Relaxed structures from a DFT study of a regular Si-Si bond near the interface of SiO2 on Si0.75Ge0.25(001) strained to Si

They can include metastable forms and reference structures, such as a clean host or a free molecule. Learned potentials proposed many of the starting structures, and made any amorphous part.

A reaction's end (Ge20H9NO69Si113), relaxed in r2SCAN:
212
Lattice="10.8886 0 0 0 10.8886 0 0.5327 0.1803 30.2467" pbc="T T T"
O 2.84 8.208 0.142
O 8.347 2.72 0.24
Si 4.426 4.126 0.62
Si 1.682 7.115 0.59
Si 3.962 9.328 0.621
Si 1.304 1.281 0.694
Si 7.272 1.572 0.747
Si 9.168 9.106 0.746
Si 9.459 3.788 0.837
Si 7.479 7.384 0.757
Si 2.84 5.427 1.834
Si 5.608 8.214 1.933
Si 2.853 0.05 1.96
Si 5.706 2.78 2.037
Si 8.345 5.533 1.969
Si 0.125 8.214 1.964
Si 8.318 10.861 2.082
Si 0.075 2.616 2.163
Si 4.232 6.786 3.248
Si 4.243 1.415 3.312
Si 1.531 4.08 3.303
Si 1.501 9.566 3.338
Si 7.023 4.158 3.389
Si 9.73 6.815 3.37
Si 6.882 9.561 3.396
Si 9.64 1.289 3.506
Si 2.906 8.184 4.646
Si 2.908 2.774 4.697
Ge 0.176 5.422 4.749
Ge 5.563 5.46 4.734
Si 8.329 8.2 4.701
Ge 5.542 0.036 4.775
Si 8.342 2.769 4.771
Ge 0.155 10.838 4.828
Ge 1.552 1.412 6.138
Si 4.223 4.091 6.145
Ge 1.573 6.843 6.12
Ge 6.977 6.852 6.134
Si 4.195 9.514 6.129
Ge 6.965 1.42 6.166
Si 9.697 4.075 6.168
Si 9.646 9.492 6.176
Si 0.166 2.748 7.548
Si 5.581 2.771 7.536
Si 8.341 5.447 7.51
Si 2.909 5.46 7.535
Si 0.154 8.171 7.514
Si 5.585 8.209 7.522
Si 2.882 10.889 7.512
Si 8.334 10.9 7.534
Si 4.211 1.4 8.857
Si 9.68 1.389 8.903
Si 1.55 4.089 8.894
Si 6.985 4.097 8.882
Si 4.245 6.846 8.904
Si 9.687 6.82 8.866
Si 1.526 9.525 8.868
Si 6.966 9.55 8.888
Si 8.344 8.181 10.228
Ge 5.554 10.921 10.238
Si 2.924 2.76 10.273
Si 8.335 2.76 10.276
Ge 5.622 5.453 10.277
Ge 11.047 5.45 10.256
Si 2.888 8.216 10.27
Ge 11.054 10.882 10.268
Si 9.682 9.498 11.632
Ge 1.588 1.365 11.682
Ge 6.908 1.426 11.673
Si 4.255 4.106 11.688
Si 9.694 4.101 11.665
Ge 1.567 6.804 11.687
Ge 7.011 6.847 11.696
Si 4.241 9.558 11.667
Si 8.256 10.824 12.932
Si 11.09 2.774 12.995
Si 5.537 8.169 13.022
Si 11.02 8.151 13.033
Si 5.575 2.814 13.142
Si 8.373 5.445 13.088
Si 3.012 5.507 13.092
Si 2.957 10.903 13.127
Si 9.501 1.46 14.15
Si 1.63 4.08 14.358
Si 1.542 9.454 14.361
Si 6.939 9.49 14.358
Si 6.963 4.2 14.505
Si 9.71 6.819 14.473
Si 4.083 7.111 14.501
Si 4.248 1.441 14.555
Si 10.997 0.129 15.216
Si 8.373 2.752 15.74
Ge 0.308 5.47 15.743
Ge 5.677 5.812 15.761
Si 8.241 8.13 15.789
Ge 5.731 10.936 15.795
Si 3.039 2.976 15.942
O 0.97 1.05 16.227
Si 2.347 8.71 16.444
H 10.379 10.129 16.408
Si 10.086 3.773 16.945
Si 7.347 1.17 17.133
Si 4.21 4.62 17.054
Si 1.798 6.58 17.223
Si 4.214 9.82 17.193
Si 9.212 9.54 17.289
Si 0.749 2.138 17.426
O 2.296 2.647 17.439
Ge 6.919 7.068 17.51
O 3.044 5.618 17.659
N 1.355 9.501 17.717
O 8.41 10.897 17.675
H 1.455 10.501 17.781
H 3.701 10.96 18.016
O 5.023 3.964 18.305
H 9.641 4.158 18.289
O 6.749 1.935 18.445
O 0.945 6.915 18.585
O 9.691 8.728 18.601
H 1.575 9.143 18.64
O 11.131 1.297 18.722
Si 5.455 8.561 18.668
Si 6.264 3.333 19.106
O 7.522 4.353 19.207
Si 10.517 7.488 19.304
Si 7.919 5.915 19.431
O 9.513 6.229 19.395
O 6.118 9.773 19.587
O 4.753 7.549 19.775
Si 10.845 1.237 20.316
O 5.744 3.061 20.593
O 9.259 1.163 20.699
O 10.999 8.078 20.731
O 0.591 2.578 20.921
O 0.623 10.739 20.863
O 4.611 0.732 20.989
O 7.563 6.298 20.976
Si 5.648 10.381 21.022
O 3.172 2.897 21.257
Si 4.514 7.665 21.382
Si 4.639 2.283 21.464
O 1.537 4.947 21.612
Si 10.88 9.435 21.606
O 2.976 7.257 21.673
O 6.983 10.938 21.726
Si 1.709 3.327 21.806
O 4.888 9.185 21.819
Si 8.562 0.269 21.876
O 9.303 9.716 21.867
O 5.418 6.667 22.268
Si 6.908 6.08 22.44
Si 2.268 6.071 22.519
O 6.897 4.513 22.864
O 5.142 2.468 22.995
O 0.758 9.22 23.005
O 8.791 0.993 23.296
O 1.437 2.838 23.318
O 3.403 5.247 23.329
O 1.276 6.716 23.613
O 7.639 6.92 23.617
Si 6.131 3.449 23.827
H 1.882 3.265 24.058
Si 0.612 8.086 24.151
O 9.952 7.786 24.407
Si 8.09 1.207 24.732
O 7.156 2.529 24.668
O 5.26 4.315 24.883
Si 3.868 5.123 24.862
Si 8.555 7.207 24.92
O 7.212 10.774 25.123
O 2.681 4.24 25.533
O 4.042 6.58 25.526
O 1.292 8.596 25.507
O 8.77 5.811 25.727
O 9.292 1.464 25.78
O 7.928 8.333 25.912
O 5.421 8.845 25.939
H 2.785 10.58 26.006
Si 6.878 9.549 26.141
O 0.743 2.7 26.419
Si 4.522 7.671 26.627
Si 2.107 9.436 26.625
Si 10.137 2.253 26.9
Si 2.022 3.584 26.854
O 9.345 3.631 27.246
Si 8.982 5.215 27.22
O 3.216 8.405 27.248
O 3.135 2.643 27.546
O 5.314 4.171 27.637
O 6.931 10.197 27.632
O 5.37 6.851 27.748
O 1.644 4.798 27.837
O 1.082 9.989 27.75
O 10.197 6.054 27.919
O 5.384 1.466 27.957
O 7.604 5.428 28.029
O 10.332 1.205 28.127
Si 4.583 2.842 28.232
Si 6.022 5.476 28.313
Si 6.169 0.253 28.705
Si 0.59 5.563 28.79
Si 11.025 10.781 28.797
O 9.93 9.748 29.41
O 1.391 6.771 29.504
O 5.12 10.217 29.526
H 7.734 7.333 29.567
O 7.243 0.956 29.681
O 4.429 3.142 29.82
H 2.36 2.403 29.948
O 10.924 4.492 29.854
O 5.78 5.387 29.921
O 0.981 0.344 30.095

A reaction's end (Ge20H9NO69Si113), relaxed in r2SCAN:
212
Lattice="10.8886 0 0 0 10.8886 0 0.5327 0.1803 30.2467" pbc="T T T"
O 2.825 8.19 0.149
O 8.338 2.702 0.241
Si 4.404 4.11 0.633
Si 1.667 7.096 0.592
Si 3.946 9.313 0.623
Si 1.288 1.27 0.703
Si 9.15 9.095 0.742
Si 7.258 1.56 0.751
Si 9.454 3.77 0.831
Si 7.461 7.37 0.753
Si 2.818 5.409 1.845
Si 5.59 8.196 1.935
Si 2.836 0.033 1.963
Si 5.691 2.764 2.043
Si 8.332 5.517 1.959
Si 0.105 8.197 1.96
Si 8.298 10.844 2.086
Si 0.057 2.599 2.173
Si 4.225 1.398 3.316
Si 1.509 4.064 3.314
Si 4.213 6.769 3.253
Si 1.48 9.548 3.336
Si 7.009 4.144 3.388
Si 9.71 6.799 3.368
Si 6.861 9.545 3.4
Si 9.621 1.27 3.512
Si 2.88 8.166 4.646
Si 2.886 2.755 4.703
Ge 5.544 5.441 4.736
Si 8.307 8.182 4.701
Si 8.321 2.75 4.771
Ge 0.149 5.405 4.753
Ge 0.134 10.815 4.834
Ge 5.518 10.906 4.779
Ge 1.53 1.39 6.143
Si 4.201 4.073 6.148
Ge 1.546 6.828 6.122
Ge 6.955 6.834 6.137
Si 4.166 9.495 6.13
Ge 6.94 1.404 6.167
Si 9.671 4.053 6.171
Si 9.62 9.471 6.182
Si 0.137 2.721 7.55
Si 5.558 2.751 7.541
Si 2.879 5.441 7.533
Si 8.313 5.424 7.512
Si 11.014 8.148 7.523
Si 5.555 8.189 7.519
Si 2.857 10.867 7.521
Si 8.303 10.881 7.537
Si 4.196 1.374 8.863
Si 9.649 1.365 8.908
Si 1.523 4.065 8.888
Si 6.96 4.077 8.89
Si 4.216 6.825 8.901
Si 9.661 6.785 8.873
Si 1.491 9.508 8.876
Si 6.927 9.53 8.887
Si 8.306 8.157 10.212
Si 2.892 2.733 10.262
Si 8.309 2.741 10.284
Ge 5.583 5.432 10.281
Ge 11.013 5.4 10.266
Si 2.86 8.194 10.267
Ge 5.535 10.905 10.263
Ge 11.013 10.857 10.282
Si 9.619 9.468 11.629
Ge 1.543 1.369 11.675
Ge 6.901 1.412 11.697
Si 4.229 4.061 11.684
Si 9.664 4.06 11.698
Ge 1.525 6.787 11.67
Ge 6.984 6.825 11.688
Si 4.173 9.563 11.674
Si 11.049 2.718 13.043
Si 10.953 8.105 13.005
Si 5.56 8.227 12.986
Si 8.252 10.821 12.964
Si 2.92 5.42 13.062
Si 8.343 5.428 13.09
Si 2.87 10.902 13.13
Si 5.544 2.781 13.157
Si 9.62 1.288 14.245
Si 1.433 9.434 14.32
Si 1.564 4.051 14.412
Si 4.269 6.875 14.365
Si 6.913 9.515 14.388
Si 6.981 4.136 14.501
Si 9.66 6.796 14.489
Si 4.193 1.417 14.558
Si 10.902 10.752 15.587
Si 8.384 2.654 15.693
Si 2.813 8.146 15.702
Ge 11.1 5.414 15.817
Ge 5.767 5.739 15.845
Si 8.277 8.207 15.787
Ge 5.635 10.912 15.848
Si 3.022 2.961 15.959
O 1.055 0.878 16.343
Si 10.077 3.625 16.979
Si 4.033 9.607 17.027
Si 7.31 1.163 17.139
Si 4.201 4.603 17.085
Si 1.806 6.578 17.145
Si 9.414 9.75 17.073
Si 0.796 2.01 17.474
O 2.311 2.619 17.461
Ge 6.952 7.18 17.498
H 3.107 10.628 17.581
O 8.375 10.904 17.642
O 3.026 5.61 17.66
H 9.627 3.999 18.331
O 6.783 2.005 18.436
O 5.007 3.981 18.354
O 9.993 8.956 18.382
O 1.101 7.195 18.479
Si 5.385 8.599 18.622
O 11.179 1.246 18.811
Si 6.304 3.396 19.11
O 7.533 4.462 19.159
O 9.589 6.413 19.176
Si 10.616 7.687 19.18
Si 8.014 6.013 19.378
H 2.789 8.729 19.48
O 5.937 9.907 19.473
H 2.837 10.39 19.514
O 4.864 7.537 19.782
N 2.436 9.562 19.926
Si 10.82 1.358 20.384
O 5.805 3.09 20.602
O 9.217 1.311 20.697
O 10.913 8.183 20.686
O 0.581 2.744 20.874
H 2.683 9.549 20.904
O 4.553 0.795 21.032
O 7.764 6.309 20.97
Si 5.611 10.459 20.969
O 0.531 10.95 21.137
O 3.199 2.996 21.228
Si 4.643 7.68 21.389
Si 4.654 2.361 21.466
O 6.958 0.166 21.599
O 1.597 5.055 21.598
Si 10.818 9.515 21.606
O 3.105 7.303 21.722
Si 8.528 0.354 21.827
Si 1.73 3.431 21.77
O 5.006 9.208 21.816
O 9.222 9.779 21.807
O 5.565 6.672 22.236
Si 7.06 6.092 22.417
Si 2.351 6.129 22.541
O 7.004 4.531 22.869
O 5.154 2.561 22.996
O 0.674 9.213 23.001
O 8.74 1.018 23.278
O 1.446 2.921 23.273
O 3.464 5.268 23.341
O 1.366 6.77 23.639
O 7.778 6.943 23.593
Si 6.183 3.503 23.83
H 1.936 3.29 24.016
Si 0.663 8.117 24.18
O 10.054 7.743 24.582
Si 8.077 1.215 24.73
O 7.156 2.545 24.691
O 5.338 4.391 24.889
Si 3.909 5.132 24.878
Si 8.601 7.207 24.96
O 7.197 10.785 25.125
O 2.742 4.205 25.53
O 1.418 8.711 25.46
O 4.021 6.583 25.564
O 9.297 1.449 25.765
O 8.72 5.798 25.764
O 7.936 8.347 25.908
O 5.425 8.836 25.94
Si 6.877 9.553 26.139
H 2.874 10.656 26.156
O 0.747 2.693 26.384
Si 4.532 7.671 26.651
Si 2.165 9.479 26.668
Si 2.025 3.574 26.835
Si 10.148 2.24 26.88
O 9.355 3.611 27.244
Si 8.963 5.188 27.243
O 3.243 8.415 27.292
O 3.107 2.629 27.571
O 5.277 4.165 27.649
O 6.921 10.194 27.634
O 1.62 4.799 27.797
O 5.397 6.846 27.756
O 1.082 9.963 27.771
O 10.171 6.038 27.943
O 5.364 1.457 27.966
O 10.348 1.195 28.109
O 7.594 5.364 28.074
Si 4.56 2.83 28.246
Si 6.009 5.457 28.33
Si 6.154 0.242 28.709
Si 0.581 5.54 28.785
Si 11.02 10.771 28.799
O 9.912 9.748 29.409
O 1.387 6.742 29.505
O 5.108 10.201 29.529
H 7.71 7.322 29.565
O 7.226 0.944 29.687
O 4.414 3.123 29.835
O 10.934 4.456 29.85
O 5.748 5.378 29.935
H 2.342 2.396 29.961
O 0.962 0.336 30.106

A reaction's end (Ge20H9NO69Si113), relaxed in r2SCAN:
212
Lattice="10.8886 0 0 0 10.8886 0 0.5327 0.1803 30.2467" pbc="T T T"
O 2.837 8.23 0.132
O 8.347 2.742 0.237
Si 4.442 4.126 0.637
Si 1.679 7.137 0.58
Si 3.956 9.352 0.611
Si 1.31 1.32 0.696
Si 7.481 7.409 0.737
Si 9.173 9.128 0.732
Si 7.279 1.595 0.762
Si 9.457 3.814 0.828
Si 2.84 5.441 1.814
Si 2.855 0.076 1.948
Si 5.608 8.236 1.913
Si 8.343 5.559 1.951
Si 0.126 8.236 1.953
Si 5.717 2.794 2.055
Si 8.329 10.877 2.077
Si 0.074 2.647 2.156
Si 4.234 6.804 3.223
Si 4.244 1.43 3.307
Si 1.532 4.105 3.29
Si 1.503 9.589 3.318
Si 7.031 4.186 3.382
Si 9.73 6.838 3.352
Si 6.883 9.58 3.379
Si 9.649 1.309 3.494
Si 2.905 8.203 4.616
Si 2.905 2.794 4.679
Si 8.347 2.788 4.749
Ge 0.173 5.445 4.727
Ge 5.561 5.483 4.714
Si 8.328 8.22 4.68
Ge 5.543 0.051 4.76
Ge 0.163 10.857 4.811
Ge 1.555 1.43 6.119
Ge 6.966 1.441 6.138
Si 4.221 4.111 6.119
Si 9.697 4.093 6.139
Ge 1.571 6.868 6.09
Ge 6.977 6.872 6.11
Si 4.19 9.527 6.101
Si 9.648 9.514 6.15
Si 0.158 2.763 7.514
Si 5.582 2.789 7.505
Si 2.902 5.48 7.498
Si 8.338 5.46 7.477
Si 0.154 8.191 7.485
Si 5.579 8.226 7.488
Si 2.885 10.904 7.488
Si 8.334 10.922 7.502
Si 4.229 1.407 8.825
Si 1.544 4.104 8.844
Si 9.688 6.828 8.825
Si 1.52 9.546 8.84
Si 6.963 9.566 8.841
Si 9.672 1.413 8.87
Si 6.982 4.114 8.851
Si 4.24 6.86 8.863
Si 2.916 2.769 10.205
Si 8.324 2.78 10.248
Ge 5.61 5.47 10.239
Ge 11.039 5.451 10.212
Si 2.895 8.232 10.228
Si 8.331 8.188 10.167
Ge 5.583 10.939 10.214
Ge 11.039 10.903 10.229
Ge 1.585 1.397 11.617
Si 4.249 4.095 11.624
Si 9.672 4.128 11.633
Ge 1.547 6.833 11.619
Si 9.64 9.514 11.562
Si 4.236 9.591 11.621
Ge 6.924 1.443 11.67
Ge 7.006 6.862 11.651
Si 11.058 2.764 12.927
Si 10.995 8.19 12.931
Si 8.286 10.845 12.925
Si 2.957 5.469 12.995
Si 5.601 8.257 12.976
Si 2.938 10.919 13.049
Si 5.54 2.808 13.105
Si 8.343 5.465 13.062
Si 9.696 1.309 14.143
Si 1.485 9.497 14.241
Si 1.585 4.074 14.28
Si 4.307 6.889 14.346
Si 9.691 6.885 14.387
Si 6.942 9.562 14.392
Si 4.197 1.452 14.528
Si 6.97 4.132 14.452
Si 0.427 0.289 15.518
H 1.782 0.969 15.464
Si 8.421 2.664 15.592
Ge 11.152 5.492 15.62
Si 2.843 8.185 15.643
Ge 5.742 5.688 15.84
Si 8.314 8.226 15.784
Si 2.89 2.948 15.901
Ge 5.635 10.951 15.857
O 10.689 1.424 16.611
Si 9.805 4.044 16.862
H 0.656 9.121 16.948
Si 4.034 9.611 17.047
N 11.036 10.002 17.023
Si 7.362 1.187 17.105
Si 4.114 4.572 17.069
Si 1.777 6.61 17.058
O 1.992 2.623 17.288
Si 9.303 9.585 17.367
Ge 6.97 7.118 17.499
H 8.907 4.955 17.566
O 2.951 5.618 17.645
Si 0.413 2.453 17.669
H 3.097 10.555 17.738
O 8.417 10.91 17.669
H 0.522 10.485 17.844
O 4.945 3.954 18.336
O 0.918 7.279 18.304
O 6.793 2.016 18.395
Si 5.357 8.527 18.615
O 9.561 8.717 18.731
O 11.21 1.653 19.068
Si 6.228 3.353 19.113
O 7.451 4.407 19.297
Si 10.53 7.513 19.282
Si 7.997 5.937 19.441
O 9.63 6.172 19.387
O 5.923 9.798 19.516
O 4.714 7.481 19.722
Si 10.813 1.262 20.564
O 5.693 2.994 20.575
O 11.087 8.024 20.71
O 9.206 1.084 20.775
O 0.597 10.693 20.873
O 7.694 6.377 20.987
Si 5.575 10.312 21.021
O 4.583 0.689 21.101
O 3.12 2.822 21.315
Si 4.489 7.571 21.332
Si 4.614 2.256 21.508
O 0.47 2.448 21.479
Si 10.901 9.364 21.607
O 2.969 7.124 21.653
O 6.961 10.756 21.708
O 1.505 4.834 21.829
O 4.821 9.095 21.786
O 9.313 9.591 21.862
Si 8.528 11.01 21.902
Si 1.74 3.23 22.078
O 5.451 6.594 22.175
Si 6.965 6.094 22.408
Si 2.295 6.008 22.612
O 6.975 4.519 22.813
O 5.167 2.515 23.012
O 0.781 9.167 23.007
O 8.771 0.83 23.324
O 3.48 5.234 23.395
O 1.741 2.757 23.612
O 7.615 6.948 23.623
O 1.358 6.709 23.716
Si 6.207 3.479 23.803
Si 0.632 8.07 24.188
H 2.227 3.251 24.28
O 9.972 7.739 24.405
O 7.24 2.543 24.614
Si 8.119 1.193 24.747
O 5.392 4.363 24.891
Si 3.98 5.135 24.917
Si 8.552 7.216 24.918
O 7.193 10.822 25.205
O 1.269 8.633 25.543
O 2.824 4.244 25.629
O 4.118 6.603 25.554
O 8.733 5.817 25.727
O 9.353 1.474 25.752
O 7.956 8.364 25.906
O 5.442 8.874 26
H 2.822 10.578 26.015
Si 6.903 9.566 26.19
O 0.779 2.75 26.443
Si 2.125 9.452 26.645
Si 4.55 7.692 26.673
Si 10.171 2.275 26.887
Si 2.069 3.6 26.906
O 9.348 3.636 27.224
Si 8.982 5.218 27.212
O 3.219 8.402 27.264
O 3.142 2.626 27.615
O 5.304 4.19 27.655
O 6.978 10.184 27.691
O 5.393 6.871 27.797
O 1.12 10.024 27.776
O 5.427 1.48 27.942
O 1.683 4.83 27.865
O 10.211 6.059 27.885
O 7.617 5.418 28.047
O 10.351 1.229 28.116
Si 4.61 2.84 28.254
Si 6.037 5.482 28.338
Si 6.186 0.265 28.719
Si 0.593 5.586 28.783
Si 11.04 10.812 28.801
O 9.942 9.776 29.399
O 1.369 6.808 29.5
H 7.74 7.357 29.547
O 5.105 10.245 29.514
O 7.239 0.971 29.709
O 4.48 3.121 29.845
O 10.916 4.514 29.839
O 5.804 5.385 29.944
H 2.365 2.446 29.953
O 0.977 0.385 30.106

A reaction's end (Ge20H9NO69Si113), relaxed in HSE06:
212
Lattice="10.8886 0 0 0 10.8886 0 0.5327 0.1803 30.2467" pbc="T T T"
O 2.844 8.183 0.167
O 8.344 2.702 0.262
Si 4.441 4.11 0.631
Si 1.693 7.084 0.603
Si 3.963 9.307 0.634
Si 1.305 1.263 0.712
Si 9.174 9.096 0.748
Si 7.271 1.552 0.76
Si 9.464 3.764 0.846
Si 7.482 7.368 0.77
Si 2.85 5.407 1.848
Si 5.606 8.191 1.943
Si 2.841 0.019 1.972
Si 5.701 2.752 2.05
Si 8.341 5.511 1.972
Si 0.12 8.185 1.963
Si 8.311 10.838 2.092
Si 0.067 2.588 2.179
Si 4.226 1.393 3.318
Si 1.523 4.059 3.307
Si 4.225 6.77 3.259
Si 1.486 9.537 3.341
Si 7.014 4.138 3.392
Si 9.717 6.797 3.371
Si 6.87 9.542 3.401
Si 9.626 1.267 3.517
Si 2.885 8.16 4.648
Si 2.889 2.75 4.7
Ge 0.156 5.397 4.748
Ge 5.547 5.434 4.737
Si 8.31 8.178 4.699
Si 8.322 2.746 4.771
Ge 0.135 10.806 4.834
Ge 5.518 10.9 4.778
Ge 1.527 1.388 6.139
Si 4.196 4.07 6.146
Ge 1.544 6.824 6.12
Ge 6.954 6.833 6.135
Si 4.162 9.492 6.131
Ge 6.936 1.402 6.164
Si 9.671 4.051 6.167
Si 9.614 9.467 6.18
Si 5.549 2.748 7.535
Si 11.017 2.716 7.544
Si 2.873 5.436 7.528
Si 8.309 5.419 7.507
Si 11.005 8.143 7.516
Si 5.547 8.185 7.515
Si 2.849 10.864 7.518
Si 8.295 10.876 7.531
Si 4.184 1.375 8.855
Si 9.634 1.363 8.898
Si 1.512 4.062 8.878
Si 6.948 4.075 8.88
Si 4.202 6.824 8.892
Si 9.649 6.785 8.864
Si 1.474 9.507 8.866
Si 6.916 9.528 8.879
Si 8.29 8.154 10.201
Si 2.876 2.731 10.25
Si 8.291 2.736 10.27
Ge 5.567 5.428 10.269
Ge 10.998 5.399 10.252
Si 2.84 8.192 10.251
Ge 5.522 10.903 10.252
Ge 10.989 10.851 10.274
Si 9.588 9.465 11.625
Ge 1.521 1.368 11.658
Ge 6.883 1.411 11.691
Si 4.206 4.061 11.672
Si 9.639 4.06 11.676
Ge 1.503 6.79 11.658
Ge 6.963 6.827 11.675
Si 4.146 9.564 11.654
Si 11.018 2.72 13.016
Si 2.898 5.424 13.046
Si 10.925 8.104 12.993
Si 5.527 8.228 12.963
Si 8.22 10.813 12.967
Si 5.516 2.776 13.142
Si 8.317 5.422 13.069
Si 2.843 10.897 13.109
Si 9.598 1.293 14.225
Si 4.241 6.886 14.347
Si 1.405 9.438 14.302
Si 1.525 4.058 14.377
Si 6.848 9.517 14.385
Si 4.154 1.414 14.536
Si 6.95 4.134 14.475
Si 9.621 6.796 14.466
Si 10.865 10.748 15.564
Si 8.342 2.643 15.661
Si 2.782 8.151 15.688
Ge 11.062 5.412 15.786
Ge 5.737 5.739 15.816
Si 8.213 8.192 15.755
Si 2.978 2.968 15.911
Ge 5.558 10.906 15.866
O 1.017 0.819 16.385
Si 10.04 3.611 16.93
Si 4.163 4.596 17.042
Si 9.359 9.732 17.017
Si 7.269 1.153 17.113
Si 1.777 6.573 17.11
Si 3.965 9.587 17.079
Si 0.764 2.011 17.449
O 2.272 2.623 17.404
Ge 6.913 7.161 17.483
O 2.994 5.604 17.622
O 8.339 10.894 17.593
H 3.035 10.534 17.759
O 4.976 3.959 18.296
H 9.595 3.981 18.283
O 9.965 8.924 18.299
O 6.748 1.992 18.409
O 1.078 7.222 18.431
Si 5.363 8.58 18.624
O 11.167 1.318 18.827
Si 6.264 3.386 19.07
O 7.496 4.444 19.108
O 9.563 6.37 19.09
Si 10.562 7.657 19.125
Si 7.996 5.981 19.343
O 5.938 9.89 19.45
H 2.007 9.965 19.636
O 4.825 7.56 19.808
Si 10.81 1.534 20.397
H 2.375 8.55 20.406
N 2.059 9.501 20.537
O 5.756 3.111 20.563
O 10.862 8.167 20.603
O 9.219 1.443 20.718
O 0.551 2.958 20.793
O 7.795 6.261 20.939
O 4.638 0.776 21.043
Si 5.71 10.451 20.958
H 2.73 10.018 21.093
O 0.598 0.337 21.211
O 3.174 2.928 21.252
Si 4.713 7.692 21.424
Si 11.14 9.599 21.434
Si 4.657 2.351 21.458
O 7.094 10.963 21.547
O 1.706 5.124 21.579
Si 1.732 3.501 21.742
O 9.486 9.857 21.654
Si 8.665 0.332 21.791
O 3.187 7.333 21.806
O 5.06 9.227 21.812
O 5.647 6.689 22.243
Si 7.131 6.075 22.407
Si 2.409 6.155 22.593
O 7.034 4.523 22.864
O 0.814 9.234 22.918
O 5.178 2.564 22.974
O 1.368 3.014 23.234
O 8.791 0.93 23.283
O 3.506 5.269 23.376
O 7.873 6.92 23.564
O 1.4 6.794 23.66
Si 6.217 3.485 23.813
H 1.887 3.304 23.988
Si 0.715 8.189 24.122
O 10.097 7.85 24.532
O 7.199 2.514 24.636
Si 8.116 1.183 24.71
O 5.374 4.348 24.892
Si 3.955 5.104 24.907
Si 8.681 7.241 24.929
O 7.213 10.782 25.145
O 1.459 8.79 25.409
O 2.777 4.189 25.548
O 4.081 6.551 25.59
O 8.841 5.843 25.746
O 9.32 1.452 25.753
O 7.964 8.348 25.88
O 5.456 8.817 25.962
Si 6.904 9.543 26.146
H 2.926 10.682 26.206
O 0.78 2.675 26.382
Si 4.554 7.659 26.668
Si 2.191 9.496 26.656
Si 2.05 3.557 26.844
Si 10.172 2.238 26.864
O 9.395 3.625 27.215
Si 9.012 5.203 27.22
O 3.247 8.402 27.267
O 3.134 2.623 27.586
O 6.937 10.181 27.645
O 5.309 4.155 27.655
O 1.626 4.772 27.809
O 5.398 6.839 27.792
O 1.093 9.958 27.757
O 5.386 1.45 27.985
O 7.616 5.381 28.007
O 10.198 6.034 27.973
O 10.361 1.19 28.092
Si 4.587 2.826 28.255
Si 6.043 5.449 28.325
Si 6.175 0.233 28.719
Si 0.604 5.522 28.803
Si 11.04 10.772 28.786
O 9.943 9.754 29.421
O 1.424 6.712 29.521
O 5.132 10.198 29.548
H 7.735 7.309 29.583
O 7.243 0.935 29.699
O 4.434 3.133 29.838
O 10.95 4.452 29.875
O 5.816 5.35 29.934
H 2.394 2.403 30.006
O 0.993 0.353 30.078
